Relaxed structures from a DFT study of an O vacancy holding one H in amorphous In-Ga-Zn oxide (In:Ga:Zn = 1:2:1)

They can include metastable forms and reference structures, such as a clean host or a free molecule. Learned potentials proposed many of the starting structures, and made any amorphous part.

A periodic cell (Ga36HIn18O98Zn18, charge +1), relaxed in r2SCAN:
171
Lattice="13.0226 0 0 0 13.0226 0 0 0 13.0226" pbc="T T T"
O 11.084 12.982 0.003
O 0.955 12.204 0.179
Zn 7.165 1.494 0.256
O 2.497 4.187 0.32
O 6.471 9.189 0.425
Ga 6.034 7.4 0.504
O 2.403 6.79 0.573
Zn 9.075 6.866 0.716
O 10.979 2.896 0.836
O 7.481 3.56 0.824
O 4.09 11.179 0.817
Ga 10.805 9.244 1.047
O 1.364 9.431 1.24
Zn 2.24 11.117 1.196
O 6.09 13.001 1.159
O 11.872 7.71 1.444
O 8.704 1.194 1.504
In 12.376 12.213 1.5
O 9.978 5.365 1.634
O 4.433 2.611 1.67
O 9.218 8.542 1.708
In 5.942 10.822 1.821
In 5.803 4.358 1.854
In 9.229 3.177 2.07
In 1.822 5.474 2.069
O 5.547 6.57 2.092
O 11.49 10.523 2.103
Zn 12.505 2.965 2.317
Ga 11.553 6.107 2.302
O 8.039 11.282 2.297
O 12.897 4.865 2.521
Zn 0.267 8.565 2.506
O 1.418 2.346 2.638
Zn 5.084 0.739 2.661
Ga 8.249 0.021 2.802
O 12.288 0.88 2.861
Ga 3.166 2.811 3.038
Ga 8.43 9.589 3.019
O 1.055 11.932 2.989
O 6.649 9.138 3.198
O 1.25 6.991 3.382
Ga 1.113 0.749 3.526
Ga 5.407 7.832 3.51
O 10.803 3.057 3.599
O 3.147 4.627 3.627
O 3.898 8.871 3.631
O 5.21 11.791 3.605
O 6.878 0.846 3.806
O 5.51 3.641 3.751
O 8.19 3.911 3.791
O 3.556 1.19 3.855
O 9.655 0.054 4.044
Ga 11.009 1.286 4.167
O 11.209 6.416 4.183
O 12.736 9.102 4.275
Zn 3.81 10.73 4.356
Ga 0.285 10.847 4.39
O 9.549 9.67 4.47
In 9.771 4.884 4.699
Ga 4.687 4.956 4.729
Zn 10.991 8.419 4.741
Zn 0.212 5.853 4.774
In 2.247 8.227 4.754
O 5.438 6.633 4.911
In 6.873 2.69 4.962
O 1.961 10.321 5.034
Ga 6.139 12.523 5.06
O 1.213 0.768 5.354
O 0.59 4.079 5.423
In 9.802 11.518 5.411
O 12.103 11.713 5.458
O 7.593 11.668 5.764
In 3.288 0.748 5.943
O 11.567 1.291 5.899
O 5.58 0.991 6.112
O 8.742 6.207 6.062
O 1.147 7.048 6.09
O 4.015 11.814 6.058
Zn 12.083 3.144 6.152
O 10.306 3.777 6.339
O 5.628 4.417 6.279
Zn 6.801 6.115 6.359
Ga 12.877 0.056 6.569
O 3.576 8.567 6.564
O 7.75 2.341 6.788
O 3.128 2.654 6.817
Ga 1.625 3.669 6.866
O 10.811 8.481 6.87
In 2.562 10.606 7.1
O 11.742 6.043 7.303
Ga 10.054 6.7 7.264
Zn 12.72 7.908 7.284
Ga 9.323 2.906 7.542
O 10.188 11.516 7.485
O 1.392 12.395 7.513
Zn 7.2 11.034 7.554
Ga 6.618 1.138 7.688
Zn 4.66 3.551 7.727
Ga 5 8.543 7.74
In 2.316 7.186 7.839
O 6.45 7.408 7.831
O 0.054 3.188 7.91
O 1.09 9.266 7.856
O 2.082 5.037 8.081
O 8.348 9.541 8.069
Ga 10.162 9.769 8.097
O 5.465 10.274 8.133
O 12.21 0.388 8.42
O 7.191 12.695 8.565
O 9.454 1.444 8.662
Ga 10.442 12.935 8.713
O 5.541 2.131 8.787
In 12.911 5.181 8.87
O 9.163 6.85 8.946
Ga 7.749 8.068 8.944
O 9.29 4.034 9.003
H 4.347 4.589 8.953
O 3.914 7.768 9.027
O 0.621 7.123 9.118
O 2.878 11.024 9.212
Ga 1.33 12.149 9.348
In 12.901 2.028 9.671
O 10.852 9.288 9.738
Ga 4.628 10.914 9.695
Ga 2.816 4.471 9.864
In 0.932 9.019 9.989
Ga 9.697 5.452 10.08
O 0.987 3.869 10.322
O 11.485 5.713 10.291
O 0.31 10.958 10.289
O 10.194 12.109 10.32
O 1.3 0.643 10.398
In 9.013 2.558 10.504
Ga 5.452 2.665 10.534
Zn 7.033 12.762 10.461
O 5.105 12.389 10.642
O 6.993 3.657 10.745
O 7.949 8.598 10.749
O 5.216 9.478 10.741
Ga 3.98 7.965 10.839
Zn 11.58 10.914 10.829
O 11.136 2.242 10.877
O 3.717 3.193 10.927
O 2.928 6.007 10.857
Ga 9.769 8.78 11.15
O 2.517 8.919 11.394
O 8.216 0.953 11.587
O 9.215 4.557 11.676
Ga 6.751 9.705 11.709
Ga 12.025 6.736 11.772
O 0.027 8.215 11.82
O 7.513 11.351 11.794
O 10.231 7.282 12.097
O 5.519 1.767 12.173
O 4.791 7.146 12.242
In 9.334 12.214 12.245
Ga 1.414 0.671 12.27
Zn 0.815 3.981 12.286
Ga 7.249 4.615 12.282
O 10.353 10.102 12.39
Ga 11.504 1.686 12.591
O 0.284 2.074 12.646
Ga 3.572 5.691 12.551
In 4.653 12.804 12.62
O 12.504 5.311 12.813
O 3.054 1.094 12.872
Ga 3.888 2.809 12.863
O 5.113 4.564 12.896
Zn 10.738 4.556 12.881
O 7.426 6.334 12.943
Ga 1.606 8.294 12.879

A periodic cell (Ga36HIn18O98Zn18, charge +1), relaxed in HSE06:
171
Lattice="13.0226 0 0 0 13.0226 0 0 0 13.0226" pbc="T T T"
O 11.061 12.992 0.011
Zn 7.172 1.504 0.249
O 0.949 12.221 0.192
O 2.491 4.19 0.324
O 6.445 9.206 0.418
Ga 6.029 7.412 0.494
O 2.409 6.785 0.575
Zn 9.076 6.871 0.719
O 10.969 2.898 0.833
O 7.483 3.586 0.828
O 4.091 11.217 0.848
Ga 10.801 9.24 1.034
O 1.374 9.415 1.232
Zn 2.23 11.109 1.19
O 6.09 13.011 1.161
O 8.698 1.23 1.516
O 11.861 7.708 1.456
In 12.365 12.209 1.488
O 9.985 5.369 1.628
O 4.424 2.622 1.664
O 9.21 8.558 1.695
In 5.787 4.37 1.822
In 5.934 10.838 1.838
In 9.233 3.197 2.075
In 1.84 5.485 2.074
O 5.543 6.585 2.08
O 11.482 10.527 2.071
Zn 12.507 2.972 2.317
Ga 11.559 6.099 2.3
O 8.022 11.297 2.314
O 12.921 4.875 2.499
Zn 0.272 8.553 2.501
Zn 5.109 0.757 2.67
O 1.412 2.312 2.668
Ga 8.273 0.033 2.789
O 12.27 0.866 2.847
Ga 3.153 2.799 3.025
Ga 8.427 9.6 3.01
O 1.027 11.922 2.995
O 6.649 9.144 3.182
O 1.278 6.993 3.395
Ga 1.058 0.725 3.543
Ga 5.414 7.838 3.502
O 10.82 3.058 3.589
O 3.171 4.615 3.605
O 5.235 11.796 3.645
O 5.575 3.683 3.72
O 3.914 8.876 3.668
O 6.915 0.871 3.805
O 8.24 3.904 3.814
O 3.626 1.236 3.879
O 9.662 0.051 4.044
Ga 11.004 1.291 4.154
O 11.212 6.398 4.179
O 12.716 9.103 4.254
Zn 3.839 10.724 4.424
Ga 0.277 10.835 4.392
O 9.546 9.676 4.457
In 9.792 4.883 4.723
Ga 4.71 4.957 4.7
Zn 10.983 8.417 4.733
Zn 0.234 5.855 4.781
In 2.261 8.227 4.768
O 5.45 6.633 4.893
In 6.895 2.715 4.95
O 1.942 10.295 5.042
Ga 6.222 12.552 5.033
O 1.235 0.716 5.358
O 0.6 4.082 5.442
In 9.815 11.512 5.401
O 12.094 11.704 5.455
O 7.627 11.668 5.767
In 3.312 0.751 5.92
O 11.603 1.292 5.864
O 5.596 0.953 6.112
O 8.752 6.199 6.07
O 1.151 7.058 6.096
O 3.933 11.809 6.104
Zn 12.089 3.14 6.171
O 10.301 3.75 6.34
O 5.617 4.414 6.259
Zn 6.797 6.129 6.355
Ga 12.866 0.042 6.57
O 3.566 8.555 6.579
O 7.733 2.347 6.78
O 3.114 2.626 6.836
Ga 1.629 3.664 6.882
O 10.81 8.477 6.872
In 2.507 10.609 7.111
O 11.731 6.037 7.322
Ga 10.052 6.708 7.272
Zn 12.719 7.893 7.297
Ga 9.3 2.907 7.543
O 10.185 11.514 7.476
O 1.312 12.344 7.549
Zn 7.198 11.036 7.555
Ga 6.613 1.137 7.688
Zn 4.658 3.541 7.716
In 2.317 7.181 7.843
O 6.442 7.417 7.833
Ga 4.988 8.547 7.751
O 0.057 3.2 7.925
O 1.097 9.244 7.883
O 2.09 5.035 8.083
O 8.345 9.533 8.064
Ga 10.151 9.77 8.086
O 5.466 10.269 8.144
O 12.171 0.437 8.397
O 7.176 12.697 8.567
O 9.425 1.443 8.659
Ga 10.428 12.943 8.697
O 5.557 2.14 8.794
In 12.914 5.18 8.876
O 9.15 6.842 8.945
Ga 7.744 8.067 8.943
O 9.277 4.025 9.005
H 4.346 4.588 8.956
O 3.909 7.76 9.031
O 0.627 7.11 9.117
O 2.882 11.041 9.214
Ga 1.327 12.13 9.377
In 12.886 2.026 9.666
O 10.825 9.282 9.728
Ga 4.625 10.916 9.697
Ga 2.808 4.472 9.867
In 0.945 8.997 9.998
Ga 9.698 5.445 10.067
O 0.982 3.862 10.317
O 11.479 5.716 10.28
O 0.318 10.926 10.306
O 10.223 12.113 10.302
O 1.256 0.632 10.408
In 9.014 2.555 10.501
Ga 5.454 2.686 10.536
Zn 7.023 12.76 10.465
O 7.94 8.598 10.744
O 5.215 9.479 10.739
O 5.106 12.364 10.678
O 7 3.659 10.758
Ga 3.989 7.967 10.838
Zn 11.578 10.88 10.81
O 11.131 2.239 10.879
O 3.72 3.202 10.925
O 2.924 6.002 10.86
Ga 9.755 8.776 11.145
O 2.52 8.905 11.393
O 8.226 0.954 11.581
O 9.217 4.564 11.664
Ga 6.748 9.713 11.706
Ga 12.016 6.733 11.764
O 0.041 8.191 11.813
O 7.546 11.339 11.771
O 10.234 7.291 12.097
O 5.518 1.773 12.168
O 4.789 7.143 12.237
In 9.352 12.213 12.197
Ga 1.403 0.681 12.276
Zn 0.812 3.982 12.283
Ga 7.277 4.626 12.28
O 10.354 10.093 12.374
Ga 3.568 5.689 12.545
Ga 11.495 1.688 12.594
In 4.649 12.821 12.635
O 0.271 2.074 12.655
O 3.052 1.103 12.843
O 12.495 5.311 12.795
Ga 3.885 2.817 12.856
O 5.099 4.568 12.889
Zn 10.735 4.555 12.88
O 7.422 6.344 12.943
Ga 1.611 8.28 12.875
